Relaxed surfaces of PdTe4 (Pmna)

Miller indices refer to the conventional cell with roughly a = 7.4 Å, b = 7.2 Å, c = 5.5 Å. A slab's termination, or an adsorbate's site, needn't be the most stable one. Unless it was free, the lattice is the bulk crystal's, which may come from another functional.

A (010) slab with H added as an adsorbate (1 H, 4 Pd and 16 Te atoms), relaxed in RPBE with the first 14 atoms held:
21
Lattice="5.4518 0 0 0 7.3576 0 0 0 25.4775" pbc="T T F"
Te 1.735 0 4.243
Te 0.99 3.679 4.243
Te 4.089 1.839 4.856
Te 4.089 5.518 4.856
Pd 0 0 6.365
Pd 2.726 3.679 6.365
Te 1.363 1.839 7.874
Te 1.363 5.518 7.874
Te 3.716 0 8.488
Te 4.462 3.679 8.488
Te 1.736 0 14.49
Te 0.99 3.679 14.49
Te 4.089 1.839 15.104
Te 4.089 5.518 15.104
Pd 2.743 3.692 16.611
Pd 5.45 7.346 16.629
Te 1.224 1.942 18.055
Te 1.392 5.532 18.125
Te 4.534 3.662 18.708
Te 3.789 0.056 18.872
H 4.246 5.897 19.541

A (010) slab with H added as an adsorbate (1 H, 4 Pd and 16 Te atoms), relaxed in RPBE with the first 14 atoms held:
21
Lattice="5.4518 0 0 0 7.3576 0 0 0 25.4775" pbc="T T F"
Te 1.735 0 4.243
Te 0.99 3.679 4.243
Te 4.089 1.839 4.856
Te 4.089 5.518 4.856
Pd 0 0 6.365
Pd 2.726 3.679 6.365
Te 1.363 1.839 7.874
Te 1.363 5.518 7.874
Te 3.716 0 8.488
Te 4.462 3.679 8.488
Te 1.736 0 14.49
Te 0.99 3.679 14.49
Te 4.089 1.839 15.104
Te 4.089 5.518 15.104
Pd 0.002 0 16.584
Pd 2.674 3.679 16.638
H 3.927 7.332 17.615
Te 1.194 1.894 18.172
Te 1.189 5.46 18.169
Te 4.432 3.677 18.716
Te 3.595 0.011 19.355

A (010) slab with H added as an adsorbate (1 H, 4 Pd and 16 Te atoms), relaxed in RPBE with the first 14 atoms held:
21
Lattice="5.4518 0 0 0 7.3576 0 0 0 25.4775" pbc="T T F"
Te 1.735 0 4.243
Te 0.99 3.679 4.243
Te 4.089 1.839 4.856
Te 4.089 5.518 4.856
Pd 0 0 6.365
Pd 2.726 3.679 6.365
Te 1.363 1.839 7.874
Te 1.363 5.518 7.874
Te 3.716 0 8.488
Te 4.462 3.679 8.488
Te 1.736 0 14.49
Te 0.99 3.679 14.49
Te 4.089 1.839 15.104
Te 4.089 5.518 15.104
Pd 0.004 0.061 16.624
Pd 2.778 3.639 16.658
Te 1.085 5.352 17.911
Te 1.455 1.76 18.159
Te 4.469 3.319 18.824
Te 3.931 0.307 18.913
H 1.625 5.865 19.444

A (010) slab with OH added as an adsorbate (1 H, 1 O, 4 Pd and 16 Te atoms), relaxed in RPBE with the first 14 atoms held:
22
Lattice="5.4518 0 0 0 7.3576 0 0 0 25.4775" pbc="T T F"
Te 1.735 0 4.243
Te 0.99 3.679 4.243
Te 4.089 1.839 4.856
Te 4.089 5.518 4.856
Pd 0 0 6.365
Pd 2.726 3.679 6.365
Te 1.363 1.839 7.874
Te 1.363 5.518 7.874
Te 3.716 0 8.488
Te 4.462 3.679 8.488
Te 1.736 0 14.49
Te 0.99 3.679 14.49
Te 4.089 1.839 15.104
Te 4.089 5.518 15.104
Pd 5.424 0.023 16.614
Pd 2.746 3.663 16.611
Te 1.343 1.857 18.125
Te 1.369 5.549 18.056
Te 3.695 0.024 18.705
Te 4.481 3.643 18.719
O 1.415 5.714 20.109
H 0.536 5.433 20.438

A (010) slab with OH added as an adsorbate (1 H, 1 O, 4 Pd and 16 Te atoms), relaxed in RPBE with the first 14 atoms held:
22
Lattice="5.4518 0 0 0 7.3576 0 0 0 25.4775" pbc="T T F"
Te 1.735 0 4.243
Te 0.99 3.679 4.243
Te 4.089 1.839 4.856
Te 4.089 5.518 4.856
Pd 0 0 6.365
Pd 2.726 3.679 6.365
Te 1.363 1.839 7.874
Te 1.363 5.518 7.874
Te 3.716 0 8.488
Te 4.462 3.679 8.488
Te 1.736 0 14.49
Te 0.99 3.679 14.49
Te 4.089 1.839 15.104
Te 4.089 5.518 15.104
Pd 2.682 3.681 16.614
Pd 0.038 7.355 16.619
Te 1.205 1.951 18.174
Te 1.21 5.411 18.185
Te 3.578 0 18.494
Te 4.342 3.686 18.749
O 4.165 7.292 20.432
H 4.234 0.862 20.731

A (010) slab with N added as an adsorbate (1 N, 4 Pd and 16 Te atoms), relaxed in RPBE with the first 14 atoms held:
21
Lattice="5.4518 0 0 0 7.3576 0 0 0 25.4775" pbc="T T F"
Te 1.735 0 4.243
Te 0.99 3.679 4.243
Te 4.089 1.839 4.856
Te 4.089 5.518 4.856
Pd 0 0 6.365
Pd 2.726 3.679 6.365
Te 1.363 1.839 7.874
Te 1.363 5.518 7.874
Te 3.716 0 8.488
Te 4.462 3.679 8.488
Te 1.736 0 14.49
Te 0.99 3.679 14.49
Te 4.089 1.839 15.104
Te 4.089 5.518 15.104
Pd 2.708 3.728 16.629
Pd 0.008 7.337 16.583
Te 1.443 1.776 17.974
Te 1.415 5.588 18.162
Te 3.814 7.203 18.825
Te 4.292 3.93 18.957
N 5.44 2.274 19.263

A (010) slab with N added as an adsorbate (1 N, 4 Pd and 16 Te atoms), relaxed in RPBE with the first 14 atoms held:
21
Lattice="5.4518 0 0 0 7.3576 0 0 0 25.4775" pbc="T T F"
Te 1.735 0 4.243
Te 0.99 3.679 4.243
Te 4.089 1.839 4.856
Te 4.089 5.518 4.856
Pd 0 0 6.365
Pd 2.726 3.679 6.365
Te 1.363 1.839 7.874
Te 1.363 5.518 7.874
Te 3.716 0 8.488
Te 4.462 3.679 8.488
Te 1.736 0 14.49
Te 0.99 3.679 14.49
Te 4.089 1.839 15.104
Te 4.089 5.518 15.104
Pd 0.011 0 16.627
Pd 2.731 3.679 16.566
Te 1.362 1.86 18.113
Te 1.362 5.497 18.113
N 2.406 0 18.677
Te 4.389 3.679 18.727
Te 4.35 0 19.147

A (010) slab (4 Pd and 16 Te atoms), relaxed in RPBE with the first 14 atoms held:
20
Lattice="5.4518 0 0 0 7.3576 0 0 0 25.4775" pbc="T T F"
Te 1.735 0 4.243
Te 0.99 3.679 4.243
Te 4.089 1.839 4.856
Te 4.089 5.518 4.856
Pd 0 0 6.365
Pd 2.726 3.679 6.365
Te 1.363 1.839 7.874
Te 1.363 5.518 7.874
Te 3.716 0 8.488
Te 4.462 3.679 8.488
Te 1.736 0 14.49
Te 0.99 3.679 14.49
Te 4.089 1.839 15.104
Te 4.089 5.518 15.104
Pd 0 0 16.613
Pd 2.723 3.679 16.612
Te 1.366 1.838 18.127
Te 1.357 5.518 18.125
Te 4.454 3.674 18.732
Te 3.717 7.354 18.73
